Relaxed structures: I41/amd Mo2N(001) on P63/mmc Zn(0001)

5 cells of Mo2N(001) on 15 of Zn(0001), with [120] along [7-5-20]; the film is strained by +1.5% and −2.4% in the plane and +1.4% along its normal. The learned potential PET-MAD placed the film on the substrate, for up to three pairs of terminations. DFT then relaxed up to 6 Å on each side of the interface, with the rest of the substrate held and the rest of the film rigid, and the same atoms of each slab alone.

The interface (60 Mo, 30 N and 75 Zn atoms), relaxed in r2SCAN+rVV10:
165
Lattice="-2.6277 9.1028 0 -9.1972 -2.2757 0 0 0 35.84" pbc="T T F"
Zn -7.891 -1.517 6.931
Zn -9.205 0.759 6.931
Zn -6.577 0.759 6.931
Zn -3.95 0.759 6.931
Zn -1.322 0.759 6.931
Zn -10.519 3.034 6.931
Zn -7.891 3.034 6.931
Zn -5.263 3.034 6.931
Zn -2.636 3.034 6.931
Zn -9.205 5.31 6.931
Zn -6.577 5.31 6.931
Zn -3.95 5.31 6.931
Zn -7.891 7.586 6.931
Zn -5.263 7.586 6.931
Zn -2.636 7.586 6.931
Zn -9.202 -0.759 9.309
Zn -6.574 -0.759 9.309
Zn -3.947 -0.759 9.309
Zn -7.888 1.516 9.309
Zn -5.261 1.516 9.309
Zn -2.633 1.516 9.309
Zn -9.202 3.792 9.309
Zn -6.574 3.792 9.309
Zn -3.947 3.792 9.309
Zn -1.319 3.792 9.309
Zn -10.516 6.068 9.309
Zn -7.888 6.068 9.309
Zn -5.261 6.068 9.309
Zn -2.633 6.068 9.309
Zn -3.947 8.344 9.309
Zn -7.883 -1.517 11.605
Zn -9.197 0.759 11.605
Zn -6.569 0.759 11.605
Zn -3.942 0.759 11.605
Zn -1.314 0.759 11.605
Zn -10.511 3.034 11.605
Zn -7.883 3.034 11.605
Zn -5.255 3.034 11.605
Zn -2.628 3.034 11.605
Zn -9.197 5.31 11.605
Zn -6.569 5.31 11.605
Zn -3.942 5.31 11.605
Zn -7.883 7.586 11.605
Zn -5.255 7.586 11.605
Zn -2.628 7.586 11.605
Zn -6.637 -0.775 13.816
Zn -3.904 -0.735 13.832
Zn -7.968 1.514 13.816
Zn -5.222 1.473 13.805
Zn -9.249 3.811 13.793
Zn -6.554 3.78 13.77
Zn -1.324 3.789 13.834
Zn -7.928 6.029 13.836
Zn -10.529 6.067 13.849
Zn -5.206 6.107 13.818
Zn -9.226 -0.754 13.851
Zn -2.621 1.524 13.925
Zn -3.918 3.846 13.871
Zn -2.629 6.087 13.912
Zn -3.918 8.36 13.914
Zn -7.881 7.585 15.847
Zn -6.657 0.764 15.913
Zn -5.24 2.926 15.921
Zn -7.877 3.136 15.902
Zn -6.431 5.277 15.898
Zn -2.571 2.969 16.106
Zn -10.528 3.107 16.112
Zn -7.901 -1.487 16.244
Zn -1.357 0.721 16.221
Zn -5.198 7.531 16.183
Zn -2.575 7.617 16.23
Zn -4.168 0.655 16.551
Zn -8.838 5.42 16.677
Zn -9.104 1.122 16.814
Zn -3.999 4.949 16.775
N -7.289 -1.096 18.534
N -6.55 3.006 18.494
N -5.782 7.117 18.5
Mo -4.45 2.579 18.606
Mo -8.646 3.444 18.603
Mo -7.83 7.545 18.609
Mo -9.412 -0.685 18.666
Mo -2.718 0.079 18.719
Mo -6.998 0.97 18.668
N -2.342 2.103 18.677
N -10.783 3.925 18.682
Mo -1.971 4.155 18.662
Mo -6.159 5.057 18.659
Mo -10.433 5.961 18.717
Mo -3.693 6.71 18.672
Mo -4.848 0.499 20.366
Mo -9.033 1.409 20.398
Mo -4.083 4.61 20.398
Mo -8.256 5.515 20.371
Mo -6.646 3.041 20.545
Mo -3.283 8.708 20.452
Mo -7.458 -1.054 20.576
Mo -5.849 7.121 20.563
Mo -2.453 2.142 20.691
N -4.561 2.572 20.703
N -8.738 3.485 20.702
Mo -10.856 3.937 20.699
N -7.965 7.581 20.702
N -9.547 -0.598 20.752
N -3.757 6.667 20.753
N -4.936 0.515 22.498
N -9.115 1.435 22.512
N -4.149 4.614 22.516
N -8.33 5.528 22.5
Mo -2.841 0.085 22.616
Mo -7.009 0.975 22.626
Mo -2.029 4.165 22.632
Mo -6.235 5.076 22.622
Mo -10.418 5.965 22.623
N -3.349 8.719 22.551
Mo -9.603 -0.597 22.817
Mo -4.569 2.574 22.787
Mo -8.793 3.491 22.79
Mo -3.769 6.673 22.813
Mo -7.997 7.584 22.79
Mo -7.444 -1.06 24.489
Mo -2.451 2.126 24.489
Mo -6.656 3.037 24.489
Mo -10.86 3.947 24.489
Mo -5.867 7.133 24.489
Mo -5.047 0.553 24.628
Mo -9.251 1.464 24.628
Mo -4.258 4.649 24.628
Mo -8.463 5.56 24.628
Mo -3.47 8.746 24.628
N -2.967 0.104 24.72
N -7.171 1.014 24.72
N -2.178 4.2 24.72
N -6.383 5.111 24.72
N -10.587 6.021 24.72
N -7.564 -1.037 26.578
N -2.571 2.149 26.578
N -6.776 3.06 26.578
N -10.98 3.97 26.578
N -5.988 7.156 26.578
Mo -9.625 -0.587 26.699
Mo -4.632 2.599 26.699
Mo -8.836 3.509 26.699
Mo -3.844 6.695 26.699
Mo -8.048 7.605 26.699
Mo -2.907 0.09 26.832
Mo -7.111 1 26.832
Mo -2.118 4.186 26.832
Mo -6.323 5.097 26.832
Mo -10.527 6.007 26.832
Mo -5.117 0.569 28.527
Mo -9.322 1.479 28.527
Mo -4.329 4.665 28.527
Mo -8.533 5.575 28.527
Mo -3.541 8.761 28.527
Mo -7.444 -1.071 28.584
Mo -2.451 2.115 28.584
Mo -6.656 3.025 28.584
Mo -10.86 3.935 28.584
Mo -5.867 7.121 28.584
N -9.547 -0.605 28.885
N -4.555 2.581 28.885
N -8.759 3.491 28.885
N -3.767 6.677 28.885
N -7.971 7.587 28.885

The strained slab of I41/amd Mo2N(001) alone (60 Mo and 30 N atoms), relaxed in r2SCAN+rVV10:
90
Lattice="-2.6277 9.1028 0 -9.1972 -2.2757 0 0 0 24" pbc="T T F"
N -7.431 -1.071 6.711
N -2.439 2.115 6.711
N -6.643 3.026 6.711
N -10.848 3.936 6.711
N -5.855 7.122 6.711
Mo -9.534 -0.617 7.019
Mo -4.542 2.569 7.019
Mo -8.746 3.479 7.019
Mo -3.753 6.665 7.019
Mo -7.958 7.575 7.019
Mo -2.836 0.069 7.116
Mo -7.041 0.979 7.116
Mo -2.048 4.165 7.116
Mo -6.252 5.076 7.116
Mo -10.457 5.986 7.116
Mo -4.926 0.518 8.745
Mo -9.131 1.428 8.745
Mo -4.138 4.614 8.745
Mo -8.342 5.524 8.745
Mo -3.35 8.71 8.745
Mo -7.448 -1.066 8.889
Mo -2.455 2.12 8.889
Mo -6.66 3.03 8.889
Mo -10.864 3.94 8.889
Mo -5.872 7.127 8.889
N -9.55 -0.615 9.043
N -4.557 2.571 9.044
N -8.761 3.482 9.044
N -3.769 6.668 9.044
N -7.973 7.578 9.043
N -4.947 0.52 10.881
N -9.151 1.43 10.881
N -4.158 4.616 10.881
N -8.363 5.527 10.881
N -3.37 8.713 10.881
Mo -2.842 0.07 10.99
Mo -7.046 0.98 10.99
Mo -2.053 4.166 10.99
Mo -6.258 5.077 10.99
Mo -10.462 5.987 10.99
Mo -9.574 -0.611 11.164
Mo -4.581 2.575 11.164
Mo -8.786 3.485 11.164
Mo -3.793 6.671 11.164
Mo -7.997 7.581 11.164
Mo -7.441 -1.065 12.849
Mo -2.449 2.121 12.849
Mo -6.653 3.031 12.849
Mo -10.857 3.942 12.849
Mo -5.865 7.128 12.849
Mo -5.044 0.548 12.988
Mo -9.248 1.458 12.988
Mo -4.255 4.644 12.988
Mo -8.46 5.555 12.988
Mo -3.467 8.741 12.988
N -2.964 0.099 13.08
N -7.168 1.009 13.08
N -2.175 4.195 13.08
N -6.38 5.106 13.08
N -10.584 6.016 13.08
N -7.561 -1.042 14.937
N -2.569 2.144 14.937
N -6.773 3.055 14.937
N -10.977 3.965 14.937
N -5.985 7.151 14.937
Mo -9.622 -0.592 15.058
Mo -4.629 2.594 15.058
Mo -8.833 3.504 15.058
Mo -3.841 6.69 15.058
Mo -8.045 7.6 15.058
Mo -2.904 0.085 15.192
Mo -7.108 0.995 15.192
Mo -2.115 4.181 15.192
Mo -6.32 5.092 15.192
Mo -10.524 6.002 15.192
Mo -7.441 -1.077 16.943
Mo -5.114 0.564 16.887
Mo -9.319 1.474 16.887
Mo -2.448 2.109 16.943
Mo -6.653 3.02 16.943
Mo -10.857 3.93 16.943
Mo -4.326 4.66 16.887
Mo -8.53 5.57 16.887
Mo -5.864 7.116 16.943
Mo -3.538 8.756 16.887
N -9.545 -0.61 17.245
N -4.552 2.576 17.245
N -8.756 3.486 17.245
N -3.764 6.672 17.245
N -7.968 7.582 17.245
